Relaxed structures from a DFT study of CH3CHC adsorbed on Si-terminated Mo3Si(110)

They can include metastable forms and reference structures, such as a clean host or a free molecule. Learned potentials proposed many of the starting structures, and made any amorphous part.

A slab (C3H4Mo48Si24), relaxed in rev-vdW-DF2 with the first 32 atoms held:
79
Lattice="11.9807 0 0 -3.9936 11.2955 0 0 0 25" pbc="T T F"
Si 5.99 0 6
Si 9.984 1.412 6
Si 1.997 2.824 6
Si 5.99 4.236 6
Si -1.997 5.648 6
Si 1.997 7.06 6
Si 5.99 8.472 6
Si -1.997 9.884 6
Mo 0.499 0.706 6.865
Mo 3.494 0.706 6.865
Mo -0.499 3.53 6.865
Mo 8.486 3.53 6.865
Mo 4.493 6.354 6.865
Mo 7.488 6.354 6.865
Mo 0.499 9.178 6.865
Mo 3.494 9.178 6.865
Mo 7.987 0.706 7.729
Mo 5.99 2.118 7.729
Mo 3.994 3.53 7.729
Mo 1.997 4.942 7.729
Mo 0 6.354 7.729
Mo -1.997 7.766 7.729
Mo 7.987 9.178 7.729
Mo 5.99 10.589 7.729
Mo 1.498 2.118 8.594
Mo 10.483 2.118 8.594
Mo 6.489 4.942 8.594
Mo 9.485 4.942 8.594
Mo 2.496 7.766 8.594
Mo 5.491 7.766 8.594
Mo -1.498 10.589 8.594
Mo 1.498 10.589 8.594
Si 0.009 0.022 9.446
Si 3.994 1.404 9.439
Si 7.99 2.829 9.439
Si -0.006 4.217 9.442
Si 4.006 5.659 9.438
Si 7.983 7.052 9.431
Si 0.002 8.483 9.422
Si 3.985 9.879 9.436
Mo 9.408 0.64 10.324
Mo 6.542 0.796 10.325
Mo 5.446 3.442 10.344
Mo 2.573 3.591 10.315
Mo 1.436 6.26 10.315
Mo -1.437 6.438 10.315
Mo -2.557 9.097 10.32
Mo 6.55 9.267 10.316
Mo 7.991 4.95 11.142
Mo 6.002 6.395 11.149
Mo 1.982 9.155 11.126
Mo 2.002 0.714 11.181
Mo 0.005 2.125 11.171
Mo 9.982 3.531 11.169
Mo 3.991 7.775 11.155
Mo -0.008 10.594 11.15
Mo 0.458 4.872 12.108
Mo 3.515 5.044 12.07
Mo 8.44 7.707 12.105
Mo -0.458 7.832 12.102
Mo 4.427 10.518 12.103
Mo 7.526 10.662 12.114
Mo 4.548 2.03 12.225
Mo 7.543 2.237 12.185
Si 9.931 1.348 12.703
Si 2.075 2.891 12.702
Si 5.935 4.344 12.709
Si -1.953 5.715 12.685
Si 1.936 7.011 12.687
Si 6.035 8.56 12.692
Si -2.043 9.824 12.689
Si 2.039 11.244 12.664
C 5.931 2.765 13.695
C 6.939 2.356 14.574
H 7.979 4.24 14.836
H 6.889 1.333 14.972
C 7.789 3.302 15.38
H 8.756 2.849 15.645
H 7.273 3.559 16.322

A slab (C3H4Mo48Si24), relaxed in rev-vdW-DF2 with the first 32 atoms held:
79
Lattice="11.9807 0 0 -3.9936 11.2955 0 0 0 25" pbc="T T F"
Si 5.99 0 6
Si 9.984 1.412 6
Si 1.997 2.824 6
Si 5.99 4.236 6
Si -1.997 5.648 6
Si 1.997 7.06 6
Si 5.99 8.472 6
Si -1.997 9.884 6
Mo 0.499 0.706 6.865
Mo 3.494 0.706 6.865
Mo -0.499 3.53 6.865
Mo 8.486 3.53 6.865
Mo 4.493 6.354 6.865
Mo 7.488 6.354 6.865
Mo 0.499 9.178 6.865
Mo 3.494 9.178 6.865
Mo 7.987 0.706 7.729
Mo 5.99 2.118 7.729
Mo 3.994 3.53 7.729
Mo 1.997 4.942 7.729
Mo 0 6.354 7.729
Mo -1.997 7.766 7.729
Mo 7.987 9.178 7.729
Mo 5.99 10.589 7.729
Mo 1.498 2.118 8.594
Mo 10.483 2.118 8.594
Mo 6.489 4.942 8.594
Mo 9.485 4.942 8.594
Mo 2.496 7.766 8.594
Mo 5.491 7.766 8.594
Mo -1.498 10.589 8.594
Mo 1.498 10.589 8.594
Si 0.005 0.007 9.434
Si 3.984 1.401 9.442
Si 7.991 2.835 9.436
Si -0.006 4.22 9.438
Si 3.996 5.647 9.438
Si 7.974 7.054 9.427
Si 0.016 8.486 9.445
Si 3.979 9.869 9.444
Mo 9.421 0.618 10.318
Mo 6.529 0.803 10.316
Mo 5.412 3.458 10.315
Mo 1.464 6.263 10.317
Mo -1.43 6.443 10.312
Mo -2.555 9.092 10.315
Mo 6.546 9.261 10.321
Mo 2.556 3.597 10.353
Mo 1.989 0.698 11.144
Mo -0.035 2.092 11.149
Mo 8.001 4.963 11.127
Mo 9.975 3.526 11.155
Mo 5.977 6.358 11.162
Mo 3.986 7.763 11.179
Mo 2.001 9.184 11.169
Mo -0.002 10.594 11.179
Mo 7.531 2.191 12.1
Mo 0.421 4.875 12.07
Mo 8.441 7.707 12.099
Mo -0.452 7.82 12.113
Mo 4.423 10.521 12.107
Mo 7.526 10.656 12.109
Mo 4.395 2.101 12.213
Mo 3.598 5.014 12.231
Si 6.048 4.191 12.649
Si 6.012 0.09 12.709
Si 9.914 1.338 12.693
Si 1.881 2.825 12.719
Si -1.963 5.713 12.683
Si 1.944 6.977 12.701
Si 6.032 8.542 12.69
Si -2.045 9.822 12.687
C 3.458 3.185 13.711
C 3.539 4.272 14.589
H 4.547 4.521 14.961
H 1.441 4.59 15.052
C 2.435 4.732 15.505
H 2.549 5.792 15.775
H 2.467 4.146 16.44

A slab (C3H4Mo48Si24), relaxed in rev-vdW-DF2 with the first 32 atoms held:
79
Lattice="11.9807 0 0 -3.9936 11.2955 0 0 0 25" pbc="T T F"
Si 5.99 0 6
Si 9.984 1.412 6
Si 1.997 2.824 6
Si 5.99 4.236 6
Si -1.997 5.648 6
Si 1.997 7.06 6
Si 5.99 8.472 6
Si -1.997 9.884 6
Mo 0.499 0.706 6.865
Mo 3.494 0.706 6.865
Mo -0.499 3.53 6.865
Mo 8.486 3.53 6.865
Mo 4.493 6.354 6.865
Mo 7.488 6.354 6.865
Mo 0.499 9.178 6.865
Mo 3.494 9.178 6.865
Mo 7.987 0.706 7.729
Mo 5.99 2.118 7.729
Mo 3.994 3.53 7.729
Mo 1.997 4.942 7.729
Mo 0 6.354 7.729
Mo -1.997 7.766 7.729
Mo 7.987 9.178 7.729
Mo 5.99 10.589 7.729
Mo 1.498 2.118 8.594
Mo 10.483 2.118 8.594
Mo 6.489 4.942 8.594
Mo 9.485 4.942 8.594
Mo 2.496 7.766 8.594
Mo 5.491 7.766 8.594
Mo -1.498 10.589 8.594
Mo 1.498 10.589 8.594
Si 0.004 0.007 9.442
Si 3.988 1.393 9.443
Si 8 2.834 9.437
Si -0.002 4.228 9.431
Si 3.996 5.659 9.424
Si 7.979 7.055 9.435
Si 0.009 8.494 9.446
Si 3.993 9.876 9.439
Mo 9.437 0.615 10.342
Mo 6.568 0.766 10.316
Mo 5.43 3.436 10.316
Mo 2.557 3.614 10.316
Mo 1.438 6.274 10.32
Mo -1.434 6.444 10.315
Mo -2.571 9.112 10.323
Mo 6.541 9.27 10.318
Mo 0.005 2.125 11.149
Mo 9.995 3.574 11.145
Mo 5.977 6.333 11.128
Mo 1.995 0.707 11.173
Mo 7.985 4.952 11.154
Mo 3.986 7.772 11.154
Mo 2.003 9.187 11.182
Mo 0.003 10.596 11.171
Mo 4.451 2.049 12.11
Mo 7.511 2.22 12.069
Mo 0.452 4.884 12.105
Mo 3.536 5.008 12.101
Mo 8.422 7.695 12.097
Mo -0.462 7.84 12.114
Mo 4.541 10.502 12.24
Mo 7.536 10.701 12.194
Si 6.038 8.432 12.648
Si 6.064 0.069 12.702
Si 9.934 1.51 12.689
Si 2.04 2.892 12.687
Si 5.932 4.186 12.688
Si -1.953 5.736 12.689
Si 1.949 7 12.69
Si -2.055 9.82 12.707
C 5.917 11.24 13.71
C 6.934 10.897 14.607
H 11.633 0.389 14.91
H 6.216 8.935 15.197
C 6.881 9.736 15.559
H 7.877 9.309 15.746
H 6.476 10.082 16.526

A slab (C3H4Mo48Si24), relaxed in rev-vdW-DF2 with the first 32 atoms held:
79
Lattice="11.9807 0 0 -3.9936 11.2955 0 0 0 25" pbc="T T F"
Si 5.99 0 6
Si 9.984 1.412 6
Si 1.997 2.824 6
Si 5.99 4.236 6
Si -1.997 5.648 6
Si 1.997 7.06 6
Si 5.99 8.472 6
Si -1.997 9.884 6
Mo 0.499 0.706 6.865
Mo 3.494 0.706 6.865
Mo -0.499 3.53 6.865
Mo 8.486 3.53 6.865
Mo 4.493 6.354 6.865
Mo 7.488 6.354 6.865
Mo 0.499 9.178 6.865
Mo 3.494 9.178 6.865
Mo 7.987 0.706 7.729
Mo 5.99 2.118 7.729
Mo 3.994 3.53 7.729
Mo 1.997 4.942 7.729
Mo 0 6.354 7.729
Mo -1.997 7.766 7.729
Mo 7.987 9.178 7.729
Mo 5.99 10.589 7.729
Mo 1.498 2.118 8.594
Mo 10.483 2.118 8.594
Mo 6.489 4.942 8.594
Mo 9.485 4.942 8.594
Mo 2.496 7.766 8.594
Mo 5.491 7.766 8.594
Mo -1.498 10.589 8.594
Mo 1.498 10.589 8.594
Si 0.016 0.014 9.445
Si 3.978 1.398 9.445
Si 7.993 2.83 9.435
Si -0.01 4.222 9.44
Si 3.997 5.658 9.436
Si 7.984 7.044 9.437
Si 0.004 8.472 9.439
Si 3.982 9.879 9.426
Mo 9.427 0.621 10.317
Mo 6.546 0.789 10.322
Mo 5.427 3.441 10.317
Mo 2.531 3.627 10.318
Mo 1.415 6.277 10.308
Mo -1.432 6.42 10.348
Mo -2.528 9.085 10.319
Mo 6.556 9.268 10.311
Mo 9.981 3.526 11.148
Mo 7.954 4.917 11.148
Mo 4.009 7.787 11.128
Mo 2 0.711 11.172
Mo -0.002 2.122 11.181
Mo 5.985 6.35 11.153
Mo 1.985 9.181 11.162
Mo -0.008 10.587 11.18
Mo 4.425 2.051 12.108
Mo 7.528 2.185 12.108
Mo 3.542 5.015 12.097
Mo 8.409 7.697 12.07
Mo 4.446 10.528 12.098
Mo 7.533 10.643 12.116
Mo 0.401 4.918 12.233
Mo -0.392 7.838 12.233
Si 2.048 7.006 12.626
Si 6.033 0.071 12.691
Si 9.935 1.351 12.689
Si 2.021 2.915 12.713
Si 5.924 4.163 12.692
Si 9.89 5.674 12.707
Si 6.025 8.537 12.683
Si -2.053 9.801 12.705
C -0.496 6.031 13.722
C -0.491 7.133 14.591
H -1.458 7.524 14.929
H 1.59 6.984 15.211
C 0.657 7.491 15.499
H 0.837 8.577 15.514
H 0.415 7.185 16.532
